Relaxed structures from a DFT study of these cases:
- MoF6 adsorbed on a full inhibitor layer of pyridine (bound by pyridine → C5H4N* + ½ H2; 4.5 per nm²) on bare TiN(100)
- the reaction MoF6 → MoF5* + F* at a full inhibitor layer of pyridine (bound by pyridine → C5H4N* + ½ H2; 4.5 per nm²) on bare TiN(100)
- the reaction [C5H4N]* + MoF6 → F* + [C5H4N]MoF5* at a full inhibitor layer of pyridine (bound by pyridine → C5H4N* + ½ H2; 4.5 per nm²) on bare TiN(100)
- MoF6 adsorbed on a full inhibitor layer of pyridine (bound by pyridine → C5H4N* + ½ H2; 4.5 per nm²), less one molecule per cell, on bare TiN(100)
- the reaction MoF6 → MoF5* + F* at a full inhibitor layer of pyridine (bound by pyridine → C5H4N* + ½ H2; 4.5 per nm²), less one molecule per cell, on bare TiN(100)
- the reaction MoF6 → MoF6* (between the inhibitors) at a full inhibitor layer of pyridine (bound by pyridine → C5H4N* + ½ H2; 4.5 per nm²), less one molecule per cell, on bare TiN(100)
- the reaction [C5H4N]* + MoF6 → F* + [C5H4N]MoF5* at a full inhibitor layer of pyridine (bound by pyridine → C5H4N* + ½ H2; 4.5 per nm²), less one molecule per cell, on bare TiN(100)

They can include metastable forms and reference structures, such as a clean host or a free molecule. Learned potentials proposed many of the starting structures, and made any amorphous part.

A slab (C40F6H32MoN88Ti80), relaxed in r2SCAN+rVV10 with the first 80 atoms held:
247
Lattice="13.3585 0 0 0 13.3585 0 0 0 27.5" pbc="T T F"
N 0 0 6
N 6.679 0 6
Ti 4.676 0.668 6
Ti 11.355 0.668 6
N 2.672 1.336 6
N 9.351 1.336 6
Ti 0.668 2.004 6
Ti 7.347 2.004 6
N 5.343 2.672 6
N 12.023 2.672 6
Ti 3.34 3.34 6
Ti 10.019 3.34 6
N 1.336 4.008 6
N 8.015 4.008 6
Ti 6.011 4.676 6
Ti 12.691 4.676 6
N 4.008 5.343 6
N 10.687 5.343 6
Ti 2.004 6.011 6
Ti 8.683 6.011 6
N 0 6.679 6
N 6.679 6.679 6
Ti 4.676 7.347 6
Ti 11.355 7.347 6
N 2.672 8.015 6
N 9.351 8.015 6
Ti 0.668 8.683 6
Ti 7.347 8.683 6
N 5.343 9.351 6
N 12.023 9.351 6
Ti 3.34 10.019 6
Ti 10.019 10.019 6
N 1.336 10.687 6
N 8.015 10.687 6
Ti 6.011 11.355 6
Ti 12.691 11.355 6
N 4.008 12.023 6
N 10.687 12.023 6
Ti 2.004 12.691 6
Ti 8.683 12.691 6
Ti 0 0 8.112
Ti 6.679 0 8.112
N 4.676 0.668 8.112
N 11.355 0.668 8.112
Ti 2.672 1.336 8.112
Ti 9.351 1.336 8.112
N 0.668 2.004 8.112
N 7.347 2.004 8.112
Ti 5.343 2.672 8.112
Ti 12.023 2.672 8.112
N 3.34 3.34 8.112
N 10.019 3.34 8.112
Ti 1.336 4.008 8.112
Ti 8.015 4.008 8.112
N 6.011 4.676 8.112
N 12.691 4.676 8.112
Ti 4.008 5.343 8.112
Ti 10.687 5.343 8.112
N 2.004 6.011 8.112
N 8.683 6.011 8.112
Ti 0 6.679 8.112
Ti 6.679 6.679 8.112
N 4.676 7.347 8.112
N 11.355 7.347 8.112
Ti 2.672 8.015 8.112
Ti 9.351 8.015 8.112
N 0.668 8.683 8.112
N 7.347 8.683 8.112
Ti 5.343 9.351 8.112
Ti 12.023 9.351 8.112
N 3.34 10.019 8.112
N 10.019 10.019 8.112
Ti 1.336 10.687 8.112
Ti 8.015 10.687 8.112
N 6.011 11.355 8.112
N 12.691 11.355 8.112
Ti 4.008 12.023 8.112
Ti 10.687 12.023 8.112
N 2.004 12.691 8.112
N 8.683 12.691 8.112
Ti 4.691 0.606 10.248
Ti 11.366 0.665 10.223
N 2.671 1.321 10.241
Ti 0.639 1.996 10.233
Ti 7.33 2.003 10.225
N 5.337 2.654 10.244
N 12.021 2.678 10.235
Ti 3.341 3.317 10.241
Ti 10.026 3.349 10.229
N 1.34 3.991 10.244
N 8.025 4.014 10.235
Ti 6.033 4.67 10.219
Ti 12.713 4.672 10.219
N 4.009 5.339 10.242
N 10.689 5.359 10.238
Ti 1.976 6 10.211
Ti 8.653 6.045 10.221
N 0 6.687 10.235
Ti 4.694 7.359 10.244
Ti 11.372 7.377 10.235
N 2.677 8.006 10.246
N 9.354 8.028 10.232
Ti 0.676 8.688 10.227
Ti 3.348 10.039 10.235
Ti 9.994 10.04 10.248
N 1.335 10.685 10.235
N 8.004 10.691 10.247
Ti 12.681 11.353 10.237
N 4.008 12.012 10.242
N 10.675 12.031 10.244
Ti 8.648 12.642 10.243
N 9.346 1.327 10.255
N 6.678 6.693 10.261
Ti 7.359 8.729 10.264
N 5.343 9.353 10.288
N 12.016 9.362 10.266
Ti 6.005 11.351 10.311
Ti 2.018 12.666 10.253
N 0.006 13.35 10.262
N 6.683 13.354 10.277
Ti 2.663 1.324 12.238
Ti 9.367 1.375 12.239
N 7.395 2.038 12.25
Ti 4.006 5.324 12.224
Ti 10.694 5.346 12.219
N 0.671 8.679 12.223
N 12.68 11.377 12.221
N 4.646 0.639 12.299
N 11.341 0.726 12.259
N 0.674 1.962 12.296
Ti 5.342 2.683 12.342
Ti 8.032 4.022 12.341
N 5.986 4.648 12.283
N 12.683 4.723 12.261
N 2.018 5.953 12.251
N 8.724 6.032 12.258
Ti 9.38 8.016 12.331
N 7.355 8.707 12.346
N 3.299 9.973 12.278
N 5.968 11.374 12.342
Ti 12.027 2.694 12.4
N 3.337 3.326 12.41
N 10.024 3.353 12.405
Ti 1.337 3.991 12.357
Ti 6.667 6.643 12.44
Ti 13.355 6.696 12.413
N 4.666 7.314 12.393
N 11.376 7.35 12.389
Ti 2.667 7.958 12.356
Ti 5.317 9.337 12.392
Ti 12.057 9.384 12.398
N 10.016 10.047 12.358
Ti 1.381 10.668 12.386
Ti 10.625 12.037 12.391
N 2.03 12.674 12.409
N 8.668 12.675 12.441
Ti 13.306 13.344 12.393
Ti 6.713 0.004 12.464
Ti 4.008 12.138 12.866
Ti 8.03 10.552 12.984
N 5.751 2.151 14.376
C 12.712 3.177 14.434
N 0.629 3.688 14.437
N 7.8 4.683 14.405
C 0.789 7.055 14.439
N 2.085 7.495 14.393
N 9.346 8.196 14.438
N 12.781 9.846 14.419
C 0.69 10.347 14.407
F 4.223 10.767 14.36
C 11.206 12.6 14.403
C 6.473 0.992 14.463
H 2.594 1.432 14.463
C 7.064 5.837 14.461
F 5.655 9.047 14.464
N 12.49 13.064 14.472
F 7.015 11.228 14.662
C 8.821 9.407 14.755
H 10.19 6.393 15.002
C 3.812 13.05 14.953
C 3.024 0.804 15.248
H 4.822 3.756 15.286
H 8.854 3.196 15.373
C 9.811 7.347 15.362
H 3.844 7.97 15.359
C 5.411 2.858 15.458
C 8.287 4.113 15.512
H 2.227 4.455 15.497
C 2.819 7.65 15.499
H 11.095 9.402 15.489
H 9.386 12.326 15.478
C 12.999 0.083 15.646
H 0.674 0.398 15.639
C 1.221 4.049 15.577
C 12.11 9.74 15.567
C 1.3 10.643 15.625
H 2.318 10.996 15.636
C 10.415 12.648 15.551
C 6.943 0.634 15.729
H 11.034 2.69 15.671
C 12.04 3.096 15.654
C 6.749 6.349 15.721
C 0.217 6.885 15.697
H 12.54 6.571 15.769
H 6.173 7.26 15.798
H 7.517 13.087 15.84
Mo 5.452 10.541 15.894
N 4.337 12.393 16.039
C 8.802 9.751 16.111
H 8.381 10.693 16.425
C 2.698 1.184 16.544
H 2.05 2.031 16.719
C 5.801 2.489 16.73
C 9.8 7.654 16.708
C 12.266 0.089 16.822
C 12.649 3.475 16.845
C 0.594 3.945 16.81
C 8.054 4.633 16.774
C 2.291 7.446 16.764
C 12.664 10.053 16.794
C 0.623 10.484 16.825
C 10.932 13.077 16.767
C 6.605 1.365 16.861
C 7.247 5.758 16.876
C 0.953 7.096 16.858
F 6.332 9.132 16.855
F 3.972 9.92 16.929
C 9.281 8.884 17.083
F 6.374 11.471 17.266
C 4.029 12.744 17.302
H 10.176 6.941 17.43
C 3.191 0.437 17.597
H 5.493 3.079 17.583
H 8.469 4.141 17.645
H 2.911 7.623 17.631
H 12.741 0.406 17.742
H 1.117 4.257 17.705
H 12.066 9.95 17.691
H 10.307 13.103 17.655
H 6.945 1.039 17.838
H 12.118 3.394 17.788
H 7.024 6.197 17.844
H 0.485 6.975 17.83
H 1.122 10.707 17.763
H 9.23 9.168 18.129
H 4.472 12.145 18.084
H 2.954 0.667 18.627

A slab (C40F6H32MoN88Ti80, net moment 2 μB), relaxed in r2SCAN+rVV10 with the first 80 atoms held:
247
Lattice="13.3585 0 0 0 13.3585 0 0 0 27.5" pbc="T T F"
N 0 0 6
N 6.679 0 6
Ti 4.676 0.668 6
Ti 11.355 0.668 6
N 2.672 1.336 6
N 9.351 1.336 6
Ti 0.668 2.004 6
Ti 7.347 2.004 6
N 5.343 2.672 6
N 12.023 2.672 6
Ti 3.34 3.34 6
Ti 10.019 3.34 6
N 1.336 4.008 6
N 8.015 4.008 6
Ti 6.011 4.676 6
Ti 12.691 4.676 6
N 4.008 5.343 6
N 10.687 5.343 6
Ti 2.004 6.011 6
Ti 8.683 6.011 6
N 0 6.679 6
N 6.679 6.679 6
Ti 4.676 7.347 6
Ti 11.355 7.347 6
N 2.672 8.015 6
N 9.351 8.015 6
Ti 0.668 8.683 6
Ti 7.347 8.683 6
N 5.343 9.351 6
N 12.023 9.351 6
Ti 3.34 10.019 6
Ti 10.019 10.019 6
N 1.336 10.687 6
N 8.015 10.687 6
Ti 6.011 11.355 6
Ti 12.691 11.355 6
N 4.008 12.023 6
N 10.687 12.023 6
Ti 2.004 12.691 6
Ti 8.683 12.691 6
Ti 0 0 8.112
Ti 6.679 0 8.112
N 4.676 0.668 8.112
N 11.355 0.668 8.112
Ti 2.672 1.336 8.112
Ti 9.351 1.336 8.112
N 0.668 2.004 8.112
N 7.347 2.004 8.112
Ti 5.343 2.672 8.112
Ti 12.023 2.672 8.112
N 3.34 3.34 8.112
N 10.019 3.34 8.112
Ti 1.336 4.008 8.112
Ti 8.015 4.008 8.112
N 6.011 4.676 8.112
N 12.691 4.676 8.112
Ti 4.008 5.343 8.112
Ti 10.687 5.343 8.112
N 2.004 6.011 8.112
N 8.683 6.011 8.112
Ti 0 6.679 8.112
Ti 6.679 6.679 8.112
N 4.676 7.347 8.112
N 11.355 7.347 8.112
Ti 2.672 8.015 8.112
Ti 9.351 8.015 8.112
N 0.668 8.683 8.112
N 7.347 8.683 8.112
Ti 5.343 9.351 8.112
Ti 12.023 9.351 8.112
N 3.34 10.019 8.112
N 10.019 10.019 8.112
Ti 1.336 10.687 8.112
Ti 8.015 10.687 8.112
N 6.011 11.355 8.112
N 12.691 11.355 8.112
Ti 4.008 12.023 8.112
Ti 10.687 12.023 8.112
N 2.004 12.691 8.112
N 8.683 12.691 8.112
Ti 11.366 0.665 10.224
N 2.671 1.32 10.242
Ti 0.64 1.995 10.234
Ti 7.329 2.002 10.225
N 5.337 2.654 10.244
N 12.022 2.678 10.235
Ti 3.341 3.316 10.242
Ti 10.026 3.35 10.229
N 1.34 3.99 10.244
N 8.025 4.014 10.236
Ti 6.034 4.67 10.219
Ti 12.713 4.672 10.219
N 4.009 5.339 10.242
N 10.689 5.359 10.237
Ti 1.976 6 10.211
Ti 8.654 6.046 10.22
N 0 6.687 10.236
Ti 4.693 7.359 10.238
Ti 11.373 7.377 10.235
N 2.677 8.006 10.245
N 9.354 8.028 10.233
Ti 0.676 8.688 10.227
Ti 3.349 10.04 10.232
Ti 9.993 10.04 10.248
N 1.335 10.685 10.237
N 8.002 10.692 10.245
Ti 12.682 11.353 10.237
N 4.007 12.012 10.236
N 10.675 12.031 10.243
Ti 8.646 12.641 10.244
Ti 4.69 0.605 10.25
N 9.346 1.327 10.255
N 6.679 6.693 10.26
Ti 7.359 8.731 10.263
N 5.343 9.353 10.286
N 12.016 9.362 10.266
Ti 6.002 11.352 10.314
Ti 2.019 12.666 10.254
N 0.007 13.35 10.264
N 6.682 13.353 10.28
Ti 2.664 1.324 12.241
Ti 9.368 1.376 12.238
N 7.396 2.039 12.248
Ti 4.006 5.323 12.222
Ti 10.694 5.346 12.219
N 0.672 8.68 12.223
N 12.68 11.377 12.221
N 4.647 0.641 12.301
N 11.34 0.725 12.26
N 0.674 1.962 12.298
Ti 5.342 2.683 12.343
Ti 8.032 4.023 12.342
N 5.986 4.649 12.281
N 12.684 4.724 12.26
N 2.019 5.953 12.253
N 8.724 6.033 12.256
Ti 9.382 8.015 12.332
N 7.357 8.711 12.345
N 3.303 9.967 12.276
Ti 12.027 2.693 12.4
N 3.337 3.326 12.41
N 10.024 3.353 12.405
Ti 1.337 3.992 12.359
Ti 6.667 6.646 12.436
Ti 13.357 6.698 12.417
N 4.666 7.313 12.383
N 11.377 7.35 12.388
Ti 2.669 7.959 12.357
Ti 5.31 9.341 12.394
Ti 12.056 9.385 12.4
N 10.015 10.047 12.364
Ti 1.382 10.666 12.389
N 5.952 11.374 12.354
Ti 10.623 12.036 12.388
N 2.035 12.671 12.412
N 8.667 12.676 12.433
Ti 13.302 13.343 12.397
Ti 6.712 0.003 12.47
Ti 4.005 12.141 12.902
Ti 8.034 10.547 13.007
N 5.758 2.161 14.374
C 12.708 3.181 14.433
N 0.623 3.701 14.438
N 7.8 4.688 14.405
C 0.795 7.067 14.441
N 2.089 7.515 14.392
N 9.351 8.178 14.44
F 5.593 9.074 14.408
N 12.776 9.851 14.417
C 0.684 10.353 14.412
F 4.101 10.822 14.401
C 11.193 12.597 14.401
C 6.485 1.005 14.465
H 2.564 1.51 14.462
C 7.062 5.841 14.453
N 12.475 13.064 14.475
F 7.102 11.275 14.652
C 8.821 9.384 14.763
H 10.212 6.38 14.996
C 3.801 13.131 14.959
C 2.994 0.878 15.245
H 4.816 3.76 15.28
H 8.852 3.209 15.386
C 9.827 7.33 15.359
H 3.835 8.044 15.356
C 5.412 2.867 15.454
C 8.284 4.125 15.517
H 2.205 4.497 15.501
C 2.816 7.704 15.497
H 11.081 9.409 15.475
H 9.368 12.312 15.468
C 10.395 12.642 15.545
H 0.65 0.402 15.649
C 12.029 3.106 15.65
C 1.202 4.084 15.578
C 12.095 9.75 15.559
C 1.283 10.659 15.633
C 12.976 0.088 15.651
C 6.959 0.654 15.732
H 11.027 2.692 15.665
C 6.738 6.36 15.707
C 0.222 6.912 15.699
H 2.303 11.003 15.657
H 12.546 6.592 15.774
H 6.159 7.27 15.775
H 7.533 13.108 15.849
Mo 5.461 10.583 15.895
N 4.322 12.491 16.044
C 8.801 9.726 16.12
H 8.369 10.662 16.438
C 2.646 1.235 16.54
H 1.975 2.065 16.714
C 5.803 2.503 16.728
C 9.817 7.634 16.706
C 12.235 0.099 16.823
C 12.627 3.506 16.841
C 0.567 3.991 16.808
C 8.043 4.653 16.774
C 2.285 7.518 16.763
F 6.351 9.126 16.761
C 12.637 10.074 16.789
C 0.594 10.507 16.828
C 10.903 13.08 16.762
C 6.617 1.386 16.86
C 7.233 5.776 16.868
C 0.953 7.15 16.859
F 3.962 9.999 16.974
C 9.289 8.859 17.087
F 6.364 11.529 17.309
C 4.015 12.83 17.303
H 10.202 6.922 17.425
C 3.145 0.5 17.597
H 5.489 3.092 17.58
H 8.456 4.167 17.65
H 2.899 7.729 17.628
H 10.273 13.107 17.646
H 12.703 0.421 17.745
H 1.08 4.321 17.702
H 12.03 9.976 17.681
H 6.956 1.06 17.838
H 12.09 3.431 17.781
H 7.005 6.22 17.832
H 0.482 7.042 17.831
H 1.087 10.736 17.767
H 9.238 9.138 18.134
H 4.484 12.24 18.077
H 2.891 0.724 18.625

A slab (C35F6H28MoN87Ti80), relaxed in r2SCAN+rVV10 with the first 80 atoms held:
237
Lattice="13.3585 0 0 0 13.3585 0 0 0 27.5" pbc="T T F"
N 0 0 6
N 6.679 0 6
Ti 4.676 0.668 6
Ti 11.355 0.668 6
N 2.672 1.336 6
N 9.351 1.336 6
Ti 0.668 2.004 6
Ti 7.347 2.004 6
N 5.343 2.672 6
N 12.023 2.672 6
Ti 3.34 3.34 6
Ti 10.019 3.34 6
N 1.336 4.008 6
N 8.015 4.008 6
Ti 6.011 4.676 6
Ti 12.691 4.676 6
N 4.008 5.343 6
N 10.687 5.343 6
Ti 2.004 6.011 6
Ti 8.683 6.011 6
N 0 6.679 6
N 6.679 6.679 6
Ti 4.676 7.347 6
Ti 11.355 7.347 6
N 2.672 8.015 6
N 9.351 8.015 6
Ti 0.668 8.683 6
Ti 7.347 8.683 6
N 5.343 9.351 6
N 12.023 9.351 6
Ti 3.34 10.019 6
Ti 10.019 10.019 6
N 1.336 10.687 6
N 8.015 10.687 6
Ti 6.011 11.355 6
Ti 12.691 11.355 6
N 4.008 12.023 6
N 10.687 12.023 6
Ti 2.004 12.691 6
Ti 8.683 12.691 6
Ti 0 0 8.112
Ti 6.679 0 8.112
N 4.676 0.668 8.112
N 11.355 0.668 8.112
Ti 2.672 1.336 8.112
Ti 9.351 1.336 8.112
N 0.668 2.004 8.112
N 7.347 2.004 8.112
Ti 5.343 2.672 8.112
Ti 12.023 2.672 8.112
N 3.34 3.34 8.112
N 10.019 3.34 8.112
Ti 1.336 4.008 8.112
Ti 8.015 4.008 8.112
N 6.011 4.676 8.112
N 12.691 4.676 8.112
Ti 4.008 5.343 8.112
Ti 10.687 5.343 8.112
N 2.004 6.011 8.112
N 8.683 6.011 8.112
Ti 0 6.679 8.112
Ti 6.679 6.679 8.112
N 4.676 7.347 8.112
N 11.355 7.347 8.112
Ti 2.672 8.015 8.112
Ti 9.351 8.015 8.112
N 0.668 8.683 8.112
N 7.347 8.683 8.112
Ti 5.343 9.351 8.112
Ti 12.023 9.351 8.112
N 3.34 10.019 8.112
N 10.019 10.019 8.112
Ti 1.336 10.687 8.112
Ti 8.015 10.687 8.112
N 6.011 11.355 8.112
N 12.691 11.355 8.112
Ti 4.008 12.023 8.112
Ti 10.687 12.023 8.112
N 2.004 12.691 8.112
N 8.683 12.691 8.112
Ti 4.681 0.657 10.24
Ti 11.369 0.673 10.228
Ti 7.329 2.004 10.228
Ti 10.024 3.351 10.235
N 8.023 4.014 10.248
Ti 6.029 4.667 10.229
Ti 12.718 4.672 10.229
N 10.687 5.348 10.248
Ti 1.98 6.008 10.237
Ti 8.657 6.035 10.222
N 6.67 6.675 10.245
N 13.355 6.678 10.243
Ti 4.672 7.338 10.239
Ti 11.355 7.346 10.233
Ti 0.683 8.646 10.206
Ti 7.353 8.68 10.241
N 12.017 9.354 10.238
Ti 3.345 10.013 10.231
Ti 9.987 10.045 10.222
N 1.334 10.689 10.234
Ti 6.025 11.374 10.248
Ti 12.667 11.376 10.214
N 10.681 12.035 10.245
Ti 2.008 12.726 10.23
Ti 8.681 12.673 10.241
N 6.685 0.002 10.256
N 13.356 0 10.253
N 2.674 1.332 10.26
N 9.35 1.336 10.252
Ti 0.659 1.992 10.254
N 5.337 2.667 10.255
N 12.028 2.68 10.252
Ti 3.328 3.303 10.255
N 1.34 3.994 10.264
N 4.001 5.328 10.258
N 2.677 8.006 10.251
N 9.354 8.027 10.25
N 5.345 9.353 10.257
N 8.004 10.684 10.262
N 4.008 12.017 10.253
N 4.689 0.659 12.238
Ti 9.357 1.35 12.241
Ti 4 5.328 12.249
Ti 10.694 5.359 12.237
Ti 12.021 9.354 12.216
Ti 1.341 10.68 12.206
N 11.341 0.71 12.293
N 0.686 1.957 12.315
N 7.395 2.044 12.261
N 5.981 4.643 12.287
N 12.679 4.724 12.278
N 2.014 5.97 12.303
N 8.721 6.046 12.265
N 7.306 8.647 12.287
N 0.651 8.723 12.251
Ti 5.328 9.342 12.252
N 10.047 10.046 12.289
N 12.707 11.315 12.265
N 1.958 12.661 12.289
Ti 6.692 0.006 12.439
Ti 5.35 2.665 12.384
Ti 12.014 2.684 12.426
N 3.338 3.326 12.444
N 10.025 3.356 12.414
Ti 1.329 3.989 12.399
Ti 8.032 4.031 12.364
Ti 0.002 6.7 12.422
Ti 6.662 6.668 12.418
N 4.667 7.331 12.412
N 11.356 7.359 12.41
Ti 2.666 8.005 12.37
Ti 9.359 8.034 12.366
N 3.328 10.014 12.401
Ti 7.996 10.674 12.444
N 6.009 11.347 12.429
Ti 4 12.004 12.369
Ti 10.675 12.021 12.418
N 8.684 12.699 12.416
Ti 13.332 13.34 12.385
Ti 2.684 1.307 12.459
C 6.495 0.881 14.445
N 5.793 2.058 14.426
N 7.804 4.771 14.42
C 7.05 5.916 14.441
C 0.718 7.182 14.45
N 1.974 7.726 14.425
N 9.073 8.716 14.438
N 3.642 12.597 14.417
C 3.135 0.508 14.486
C 12.732 3.092 14.454
N 0.604 3.695 14.458
C 8.264 9.823 14.473
C 11.419 12.327 14.452
N 12.649 12.926 14.451
H 8.9 3.353 15.444
H 10.143 7.264 15.44
H 3.612 8.46 15.447
H 4.331 10.897 15.364
H 0.894 0.297 15.515
C 5.569 2.752 15.547
H 5.001 3.673 15.456
C 8.304 4.255 15.548
H 2.164 4.536 15.536
C 3.94 11.899 15.521
C 1.197 4.046 15.606
C 2.603 8.071 15.557
C 9.494 8.127 15.561
C 13.295 13.162 15.597
C 7.047 0.473 15.66
H 11.156 2.336 15.697
C 12.12 2.838 15.682
C 6.722 6.462 15.68
H 12.465 6.591 15.736
C 0.096 7.038 15.691
H 6.091 7.344 15.724
C 7.756 10.205 15.719
H 9.886 11.497 15.693
C 10.859 11.972 15.68
H 7.669 12.945 15.682
C 3.013 1.077 15.757
H 2.657 2.096 15.849
H 7.039 11.017 15.767
C 6.817 1.189 16.831
C 6.04 2.336 16.781
C 0.622 3.804 16.844
C 8.053 4.813 16.792
C 2.02 7.934 16.803
C 9.106 8.56 16.819
C 3.781 12.419 16.792
C 12.781 12.806 16.834
C 3.331 0.37 16.909
C 12.739 3.185 16.879
C 7.218 5.918 16.86
C 0.734 7.415 16.867
C 8.176 9.587 16.893
C 11.536 12.198 16.874
F 3.953 5.067 17.089
H 5.829 2.924 17.663
H 1.139 4.105 17.744
H 8.46 4.356 17.685
H 9.479 8.06 17.703
H 2.573 8.194 17.695
H 4.03 11.819 17.659
H 13.353 13.013 17.729
H 7.239 0.855 17.773
H 12.26 2.974 17.83
H 6.953 6.349 17.817
H 0.254 7.277 17.829
H 11.095 11.901 17.821
H 3.236 0.846 17.88
H 7.788 9.907 17.855
F 4.552 6.944 18.809
F 2.152 5.769 18.944
F 3.344 3.389 18.984
Mo 3.938 5.174 18.983
F 5.723 4.571 19.062
F 3.91 5.275 20.833

A slab (C35F6H28MoN87Ti80), relaxed in r2SCAN+rVV10 with the first 80 atoms held:
237
Lattice="13.3585 0 0 0 13.3585 0 0 0 27.5" pbc="T T F"
N 0 0 6
N 6.679 0 6
Ti 4.676 0.668 6
Ti 11.355 0.668 6
N 2.672 1.336 6
N 9.351 1.336 6
Ti 0.668 2.004 6
Ti 7.347 2.004 6
N 5.343 2.672 6
N 12.023 2.672 6
Ti 3.34 3.34 6
Ti 10.019 3.34 6
N 1.336 4.008 6
N 8.015 4.008 6
Ti 6.011 4.676 6
Ti 12.691 4.676 6
N 4.008 5.343 6
N 10.687 5.343 6
Ti 2.004 6.011 6
Ti 8.683 6.011 6
N 0 6.679 6
N 6.679 6.679 6
Ti 4.676 7.347 6
Ti 11.355 7.347 6
N 2.672 8.015 6
N 9.351 8.015 6
Ti 0.668 8.683 6
Ti 7.347 8.683 6
N 5.343 9.351 6
N 12.023 9.351 6
Ti 3.34 10.019 6
Ti 10.019 10.019 6
N 1.336 10.687 6
N 8.015 10.687 6
Ti 6.011 11.355 6
Ti 12.691 11.355 6
N 4.008 12.023 6
N 10.687 12.023 6
Ti 2.004 12.691 6
Ti 8.683 12.691 6
Ti 0 0 8.112
Ti 6.679 0 8.112
N 4.676 0.668 8.112
N 11.355 0.668 8.112
Ti 2.672 1.336 8.112
Ti 9.351 1.336 8.112
N 0.668 2.004 8.112
N 7.347 2.004 8.112
Ti 5.343 2.672 8.112
Ti 12.023 2.672 8.112
N 3.34 3.34 8.112
N 10.019 3.34 8.112
Ti 1.336 4.008 8.112
Ti 8.015 4.008 8.112
N 6.011 4.676 8.112
N 12.691 4.676 8.112
Ti 4.008 5.343 8.112
Ti 10.687 5.343 8.112
N 2.004 6.011 8.112
N 8.683 6.011 8.112
Ti 0 6.679 8.112
Ti 6.679 6.679 8.112
N 4.676 7.347 8.112
N 11.355 7.347 8.112
Ti 2.672 8.015 8.112
Ti 9.351 8.015 8.112
N 0.668 8.683 8.112
N 7.347 8.683 8.112
Ti 5.343 9.351 8.112
Ti 12.023 9.351 8.112
N 3.34 10.019 8.112
N 10.019 10.019 8.112
Ti 1.336 10.687 8.112
Ti 8.015 10.687 8.112
N 6.011 11.355 8.112
N 12.691 11.355 8.112
Ti 4.008 12.023 8.112
Ti 10.687 12.023 8.112
N 2.004 12.691 8.112
N 8.683 12.691 8.112
Ti 4.681 0.657 10.24
Ti 11.369 0.673 10.227
Ti 7.33 2.005 10.228
Ti 10.024 3.351 10.235
N 8.023 4.014 10.248
Ti 6.029 4.666 10.228
Ti 12.718 4.673 10.229
N 10.688 5.349 10.248
Ti 1.98 6.008 10.236
Ti 8.658 6.036 10.221
N 6.67 6.675 10.245
N 13.355 6.678 10.243
Ti 4.672 7.338 10.238
Ti 11.355 7.346 10.232
N 9.354 8.027 10.25
Ti 0.682 8.647 10.205
Ti 7.353 8.68 10.24
N 12.017 9.355 10.238
Ti 3.345 10.013 10.231
Ti 9.987 10.044 10.222
N 1.333 10.689 10.234
Ti 6.025 11.373 10.247
Ti 12.668 11.376 10.213
N 10.681 12.034 10.245
Ti 2.007 12.726 10.228
Ti 8.68 12.673 10.24
N 6.685 0.002 10.256
N 13.356 0 10.253
N 2.674 1.332 10.26
N 9.35 1.337 10.252
Ti 0.659 1.992 10.253
N 5.337 2.668 10.255
N 12.027 2.68 10.251
Ti 3.328 3.304 10.254
N 1.34 3.994 10.264
N 4.001 5.328 10.258
N 2.677 8.006 10.25
N 5.344 9.352 10.256
N 8.004 10.684 10.262
N 4.008 12.017 10.253
N 4.688 0.658 12.237
Ti 9.356 1.351 12.241
Ti 3.999 5.328 12.248
Ti 10.694 5.359 12.237
Ti 12.021 9.355 12.216
Ti 1.341 10.68 12.207
N 11.341 0.71 12.292
N 0.687 1.957 12.314
N 7.395 2.044 12.26
N 5.981 4.642 12.286
N 12.679 4.724 12.278
N 2.015 5.969 12.302
N 8.721 6.046 12.265
N 7.305 8.646 12.286
N 0.651 8.723 12.251
Ti 5.327 9.342 12.252
N 10.047 10.046 12.289
N 12.706 11.316 12.264
N 1.958 12.661 12.287
Ti 6.691 0.004 12.437
Ti 5.351 2.666 12.384
Ti 12.012 2.684 12.425
N 3.338 3.326 12.444
N 10.024 3.356 12.414
Ti 1.328 3.99 12.399
Ti 8.034 4.031 12.364
Ti 0 6.702 12.422
Ti 6.661 6.669 12.416
N 4.667 7.331 12.412
N 11.356 7.359 12.41
Ti 2.666 8.006 12.369
Ti 9.36 8.032 12.365
N 3.327 10.013 12.401
Ti 7.996 10.673 12.444
N 6.009 11.348 12.428
Ti 3.999 12.004 12.368
Ti 10.674 12.021 12.417
N 8.684 12.699 12.416
Ti 13.333 13.339 12.384
Ti 2.684 1.307 12.458
C 6.495 0.878 14.442
N 5.795 2.055 14.426
N 7.803 4.774 14.422
C 7.047 5.918 14.44
N 1.976 7.72 14.425
N 9.073 8.712 14.436
N 3.639 12.596 14.417
C 3.135 0.507 14.485
C 12.731 3.09 14.453
N 0.604 3.692 14.458
C 0.719 7.178 14.451
C 8.264 9.82 14.473
C 11.418 12.327 14.451
N 12.649 12.925 14.451
H 10.141 7.257 15.434
H 3.623 8.436 15.445
H 4.318 10.892 15.363
H 0.893 0.295 15.515
C 5.57 2.744 15.55
H 8.897 3.357 15.45
H 5.004 3.667 15.463
H 2.165 4.529 15.537
C 3.932 11.895 15.52
C 1.197 4.038 15.607
C 8.298 4.258 15.552
C 2.615 8.048 15.557
C 9.493 8.12 15.558
C 13.294 13.16 15.597
C 7.047 0.465 15.655
H 11.155 2.333 15.695
C 12.119 2.834 15.68
C 6.709 6.46 15.678
H 12.473 6.578 15.741
C 0.105 7.022 15.695
H 6.076 7.341 15.718
C 7.756 10.197 15.72
H 9.884 11.5 15.692
C 10.857 11.973 15.679
H 7.669 12.936 15.674
C 3.014 1.076 15.756
H 2.663 2.096 15.849
H 7.039 11.01 15.771
C 6.817 1.177 16.829
C 6.041 2.324 16.783
C 0.622 3.794 16.845
C 8.036 4.812 16.795
C 2.041 7.894 16.806
C 9.104 8.548 16.817
C 3.774 12.414 16.792
C 12.78 12.805 16.834
C 3.329 0.368 16.909
C 12.739 3.177 16.878
C 7.197 5.915 16.86
C 0.753 7.379 16.872
C 8.175 9.576 16.894
C 11.533 12.199 16.874
F 3.965 5.064 17.112
H 5.83 2.909 17.667
H 1.14 4.092 17.745
H 8.438 4.355 17.69
H 9.475 8.044 17.699
H 2.602 8.138 17.697
H 4.018 11.813 17.659
H 13.351 13.011 17.73
H 7.239 0.84 17.77
H 12.26 2.964 17.829
H 6.924 6.342 17.817
H 0.281 7.227 17.835
H 11.092 11.902 17.82
H 3.236 0.843 17.88
H 7.786 9.893 17.856
F 4.548 6.916 18.88
F 3.347 3.354 18.984
Mo 3.938 5.141 19.009
F 2.152 5.737 18.963
F 5.726 4.544 19.08
F 3.896 5.198 20.861
